Relaxed structures from a DFT study of C in place of N at the 180° domain wall on (21-30) in wurtzite AlN

They can include metastable forms and reference structures, such as a clean host or a free molecule. Learned potentials proposed many of the starting structures, and made any amorphous part.

The defect with the wall at one place (Al108CN107, charge -1), relaxed in r2SCAN+rVV10:
216
Lattice="9.8285 0 0 0 8.3758 0 -0.0001 2.9919 28.0527" pbc="T T T"
N 2.594 0.246 0.38
N 7.508 0.246 0.38
Al 4.518 0.258 0.386
Al 9.433 0.258 0.386
N 0.136 2.029 0.726
Al 2.061 2.015 0.73
N 5.05 2.029 0.726
Al 6.975 2.015 0.73
N 2.591 5.638 1.419
Al 4.519 5.641 1.429
N 7.505 5.638 1.419
Al 9.433 5.641 1.429
N 0.149 7.427 1.744
Al 2.044 7.421 1.74
N 5.063 7.427 1.745
Al 6.958 7.421 1.739
N 2.604 2.643 2.436
Al 4.501 2.641 2.434
N 7.518 2.643 2.435
Al 9.416 2.642 2.434
N 0.147 4.431 2.78
Al 2.046 4.436 2.779
N 5.061 4.431 2.781
Al 6.96 4.436 2.779
N 2.6 8.026 3.466
Al 4.502 8.027 3.477
N 7.514 8.026 3.465
Al 9.416 8.028 3.475
N 0.144 1.445 3.812
Al 2.046 1.443 3.821
N 5.058 1.444 3.813
Al 6.96 1.443 3.82
N 2.601 5.032 4.504
Al 4.502 5.031 4.513
N 7.515 5.032 4.503
Al 9.417 5.032 4.513
N 0.144 6.827 4.843
N 5.057 6.826 4.846
Al 2.047 6.828 4.853
Al 6.961 6.828 4.851
N 2.601 2.042 5.539
Al 4.503 2.041 5.547
N 7.515 2.042 5.537
Al 9.418 2.042 5.546
N 0.144 3.835 5.882
Al 2.046 3.836 5.893
N 5.058 3.835 5.883
Al 6.961 3.836 5.892
N 2.601 7.426 6.571
Al 4.503 7.425 6.582
N 7.515 7.426 6.568
Al 9.418 7.426 6.578
N 0.144 0.844 6.915
Al 2.046 0.844 6.929
N 5.058 0.843 6.918
Al 6.961 0.844 6.928
N 2.601 4.433 7.609
Al 4.503 4.432 7.621
N 7.515 4.433 7.607
Al 9.419 4.434 7.62
N 0.145 6.228 7.939
N 5.058 6.227 7.949
Al 2.047 6.228 7.964
Al 6.96 6.228 7.959
N 2.602 1.443 8.644
N 7.515 1.442 8.642
Al 4.504 1.441 8.658
Al 9.419 1.444 8.655
N 0.144 3.237 8.986
Al 2.045 3.237 9.005
N 5.06 3.235 8.988
Al 6.964 3.237 9.003
N 2.604 6.827 9.676
Al 4.503 6.824 9.691
N 7.515 6.827 9.667
Al 9.42 6.826 9.679
N 0.146 8.618 10.012
Al 2.047 8.619 10.038
N 5.059 8.618 10.025
Al 6.962 8.617 10.033
N 2.601 3.834 10.718
Al 4.502 3.834 10.729
N 7.52 3.834 10.716
Al 9.427 3.84 10.739
N 0.147 5.64 11.03
Al 2.047 5.632 11.083
N 5.063 5.625 11.051
Al 6.962 5.631 11.063
N 7.515 9.214 11.744
N 2.606 9.215 11.753
Al 4.504 9.218 11.767
Al 9.422 9.216 11.755
N 0.147 2.615 12.08
Al 2.046 2.637 12.117
N 5.062 2.635 12.091
Al 6.961 2.629 12.1
N 2.642 6.229 12.784
Al 4.533 6.221 12.803
N 7.489 6.245 12.763
Al 9.412 6.226 12.795
N 0.146 8.039 13.123
Al 2.046 8.004 13.136
N 5.062 8.031 13.147
Al 6.96 8.019 13.135
N 2.643 3.22 13.83
Al 4.532 3.237 13.841
N 7.492 3.189 13.822
Al 9.41 3.219 13.839
C 0.102 5.021 14.182
Al 2.019 5.025 14.186
N 5.111 5.024 14.176
Al 7.046 5.02 14.182
N 2.603 8.61 14.871
Al 4.495 8.623 14.88
N 7.524 8.598 14.872
Al 9.424 8.596 14.876
N 0.131 1.993 15.206
Al 2.055 2.027 15.177
N 5.052 2.023 15.209
Al 6.979 2.008 15.188
N 2.647 5.648 15.9
N 7.462 5.637 15.942
Al 9.414 5.648 15.899
Al 4.56 5.651 15.883
Al 2.056 7.395 16.228
N 5.055 7.436 16.249
Al 6.973 7.41 16.24
N 0.131 7.427 16.276
N 2.161 2.643 16.998
Al 5.157 2.644 17.002
N 7.078 2.626 17.007
Al 0.231 2.656 16.989
Al 2.708 4.414 17.332
N 4.635 4.412 17.359
Al 7.6 4.402 17.361
N 9.513 4.411 17.388
N 2.17 8.032 18.049
Al 5.148 8.035 18.046
Al 0.242 8.038 18.051
N 7.076 8.032 18.057
Al 2.708 9.817 18.348
N 4.604 9.82 18.378
Al 7.632 9.811 18.358
N 9.525 9.823 18.381
Al 0.254 5.031 19.056
N 2.155 5.035 19.062
Al 5.169 5.032 19.054
N 7.062 5.035 19.083
Al 2.711 6.828 19.392
N 4.609 6.823 19.413
Al 7.626 6.827 19.397
N 9.525 6.825 19.419
Al 0.254 10.423 20.093
N 2.156 10.419 20.098
Al 5.168 10.42 20.092
N 7.07 10.419 20.102
Al 2.709 3.837 20.433
N 4.611 3.836 20.45
Al 7.626 3.836 20.442
N 9.528 3.838 20.458
Al 0.254 7.425 21.131
N 2.156 7.425 21.137
Al 5.168 7.425 21.128
N 7.07 7.425 21.14
Al 2.709 9.221 21.467
N 4.613 9.22 21.481
Al 7.624 9.22 21.47
N 9.528 9.221 21.483
Al 0.254 4.434 22.168
N 2.156 4.436 22.172
Al 5.167 4.433 22.164
N 7.069 4.435 22.177
Al 2.71 6.23 22.508
N 4.613 6.228 22.517
Al 7.624 6.229 22.51
N 9.527 6.229 22.52
Al 0.252 9.819 23.201
N 2.156 9.819 23.206
Al 5.166 9.818 23.2
N 7.07 9.819 23.208
Al 2.711 3.238 23.541
Al 7.626 3.238 23.544
N 4.613 3.237 23.552
N 9.527 3.238 23.555
Al 0.253 6.828 24.236
N 2.156 6.826 24.242
Al 5.168 6.827 24.235
N 7.07 6.826 24.244
Al 2.712 8.619 24.577
N 4.613 8.62 24.588
Al 7.626 8.619 24.578
N 9.528 8.621 24.589
Al 0.254 3.834 25.278
N 2.153 3.839 25.274
Al 5.168 3.834 25.276
N 7.066 3.839 25.276
Al 2.712 5.629 25.621
N 4.61 5.627 25.62
Al 7.626 5.629 25.621
N 9.524 5.627 25.621
Al 0.256 9.225 26.315
N 2.151 9.219 26.309
Al 5.17 9.225 26.315
N 7.065 9.219 26.31
Al 2.695 11.005 26.625
N 4.623 11.008 26.636
Al 7.609 11.005 26.626
N 9.537 11.008 26.637
N 2.163 6.241 27.33
N 7.077 6.241 27.33
Al 0.239 6.255 27.326
Al 5.153 6.255 27.325
Al 2.695 8.012 27.668
N 4.62 8.024 27.675
Al 7.61 8.012 27.668
N 9.534 8.024 27.675

The defect with the wall at one place (Al108CN107, charge -1), relaxed in r2SCAN+rVV10:
216
Lattice="9.8285 0 0 0 8.3758 0 -0.0001 2.9919 28.0527" pbc="T T T"
N 2.594 0.246 0.38
N 7.508 0.246 0.38
Al 4.518 0.258 0.386
Al 9.432 0.258 0.386
N 0.136 2.029 0.725
Al 2.061 2.015 0.73
N 5.05 2.029 0.726
Al 6.975 2.016 0.729
N 2.591 5.638 1.419
Al 4.519 5.641 1.429
N 7.505 5.638 1.419
Al 9.433 5.641 1.429
N 0.149 7.427 1.745
Al 2.044 7.421 1.74
N 5.063 7.427 1.746
Al 6.958 7.421 1.739
N 2.604 2.643 2.436
Al 4.502 2.641 2.434
N 7.518 2.643 2.435
Al 9.416 2.642 2.434
N 0.147 4.431 2.78
Al 2.046 4.436 2.779
N 5.061 4.431 2.781
Al 6.96 4.436 2.779
N 2.601 8.026 3.467
Al 4.502 8.027 3.477
N 7.515 8.026 3.465
Al 9.416 8.028 3.475
N 0.144 1.445 3.812
Al 2.046 1.443 3.821
N 5.058 1.444 3.813
Al 6.96 1.443 3.82
N 2.601 5.032 4.504
Al 4.502 5.031 4.513
N 7.515 5.032 4.503
Al 9.417 5.032 4.513
N 0.144 6.827 4.843
N 5.058 6.826 4.846
Al 2.047 6.828 4.853
Al 6.961 6.828 4.851
N 2.601 2.042 5.539
Al 4.504 2.041 5.547
N 7.515 2.042 5.537
Al 9.418 2.042 5.545
N 0.144 3.835 5.882
Al 2.047 3.836 5.893
N 5.058 3.835 5.883
Al 6.961 3.836 5.892
N 2.601 7.426 6.571
Al 4.503 7.425 6.582
N 7.515 7.426 6.568
Al 9.418 7.426 6.578
N 0.144 0.844 6.914
Al 2.047 0.844 6.929
N 5.058 0.843 6.918
Al 6.961 0.844 6.927
N 2.602 4.433 7.61
Al 4.504 4.432 7.621
N 7.516 4.433 7.607
Al 9.419 4.434 7.62
N 0.145 6.228 7.939
N 5.058 6.227 7.95
Al 2.047 6.228 7.965
Al 6.96 6.228 7.958
N 2.602 1.443 8.644
N 7.516 1.443 8.641
Al 4.504 1.441 8.657
Al 9.419 1.444 8.654
N 0.144 3.237 8.986
Al 2.045 3.237 9.006
N 5.06 3.235 8.989
Al 6.965 3.237 9.003
N 2.604 6.826 9.676
Al 4.503 6.824 9.692
N 7.515 6.827 9.666
Al 9.42 6.826 9.678
N 0.146 8.617 10.011
Al 2.047 8.619 10.037
N 5.059 8.618 10.024
Al 6.962 8.617 10.032
N 2.601 3.833 10.719
Al 4.502 3.834 10.729
N 7.521 3.834 10.716
Al 9.428 3.84 10.739
N 0.148 5.641 11.03
Al 2.048 5.632 11.083
N 5.062 5.625 11.053
Al 6.962 5.631 11.063
N 7.516 9.214 11.742
N 2.606 9.214 11.751
Al 4.503 9.217 11.765
Al 9.422 9.216 11.753
N 0.148 2.614 12.079
Al 2.048 2.635 12.119
N 5.062 2.634 12.09
Al 6.962 2.628 12.102
N 2.643 6.23 12.786
Al 4.536 6.221 12.808
N 7.488 6.248 12.762
Al 9.411 6.226 12.796
N 0.147 8.041 13.122
Al 2.047 8.007 13.138
N 5.062 8.033 13.145
Al 6.961 8.024 13.135
N 2.642 3.214 13.832
Al 4.535 3.239 13.836
N 7.487 3.185 13.824
Al 9.41 3.22 13.832
C 0.098 5.023 14.184
Al 2.018 5.02 14.176
N 5.108 5.027 14.184
Al 7.051 5.021 14.177
N 2.603 8.61 14.871
Al 4.499 8.616 14.878
N 7.522 8.605 14.871
Al 9.426 8.591 14.875
N 0.148 1.997 15.223
Al 2.042 2.033 15.208
N 5.064 2.026 15.229
Al 6.961 2.019 15.219
N 2.644 5.626 15.925
Al 4.529 5.628 15.91
Al 9.405 5.628 15.922
N 7.492 5.632 15.951
Al 2.055 7.396 16.224
N 5.05 7.424 16.244
Al 6.975 7.411 16.232
N 0.129 7.424 16.272
N 2.588 2.647 16.932
N 7.511 2.643 16.933
Al 4.512 2.662 16.923
Al 9.441 2.664 16.913
N 0.132 4.426 17.32
Al 2.054 4.425 17.259
N 5.053 4.422 17.293
Al 6.975 4.413 17.276
Al 0.242 8.04 18.045
N 2.167 8.023 18.047
Al 5.149 8.037 18.038
N 7.072 8.027 18.05
Al 2.69 9.793 18.379
N 4.615 9.807 18.392
Al 7.616 9.794 18.381
N 9.536 9.809 18.396
Al 0.241 5.04 19.092
N 2.17 5.04 19.089
Al 5.149 5.04 19.082
N 7.076 5.038 19.093
Al 2.714 6.821 19.391
N 4.609 6.828 19.413
Al 7.628 6.821 19.391
N 9.522 6.829 19.42
Al 0.255 10.422 20.089
N 2.152 10.421 20.103
Al 5.169 10.419 20.085
N 7.067 10.421 20.102
Al 2.712 3.838 20.431
Al 7.626 3.838 20.435
N 4.609 3.831 20.452
N 9.523 3.833 20.46
Al 0.255 7.43 21.132
N 2.157 7.428 21.137
Al 5.169 7.429 21.128
N 7.07 7.428 21.137
Al 2.71 9.221 21.472
N 4.613 9.222 21.482
Al 7.625 9.221 21.472
N 9.527 9.223 21.485
Al 0.254 4.434 22.171
N 2.156 4.434 22.174
Al 5.168 4.433 22.166
N 7.069 4.434 22.175
Al 2.709 6.229 22.506
N 4.613 6.228 22.515
Al 7.624 6.229 22.506
N 9.527 6.229 22.518
Al 0.252 9.819 23.202
N 2.156 9.82 23.209
Al 5.166 9.819 23.201
N 7.07 9.82 23.209
Al 2.711 3.239 23.543
Al 7.625 3.239 23.543
N 4.613 3.238 23.553
N 9.527 3.238 23.556
Al 0.253 6.828 24.235
N 2.156 6.826 24.242
Al 5.167 6.827 24.234
N 7.07 6.826 24.242
Al 2.712 8.619 24.577
N 4.613 8.62 24.588
Al 7.626 8.619 24.577
N 9.527 8.621 24.589
Al 0.254 3.834 25.279
N 2.152 3.839 25.276
Al 5.168 3.834 25.277
N 7.066 3.839 25.276
Al 2.712 5.629 25.62
N 4.61 5.627 25.62
Al 7.626 5.629 25.62
N 9.524 5.627 25.621
Al 0.256 9.225 26.315
N 2.15 9.219 26.309
Al 5.17 9.225 26.315
N 7.064 9.219 26.309
Al 2.695 11.005 26.626
N 4.623 11.008 26.637
Al 7.609 11.005 26.626
N 9.537 11.008 26.637
N 2.163 6.242 27.33
N 7.077 6.242 27.33
Al 0.239 6.255 27.326
Al 5.153 6.255 27.325
Al 2.695 8.012 27.669
N 4.62 8.024 27.675
Al 7.61 8.012 27.668
N 9.534 8.024 27.676
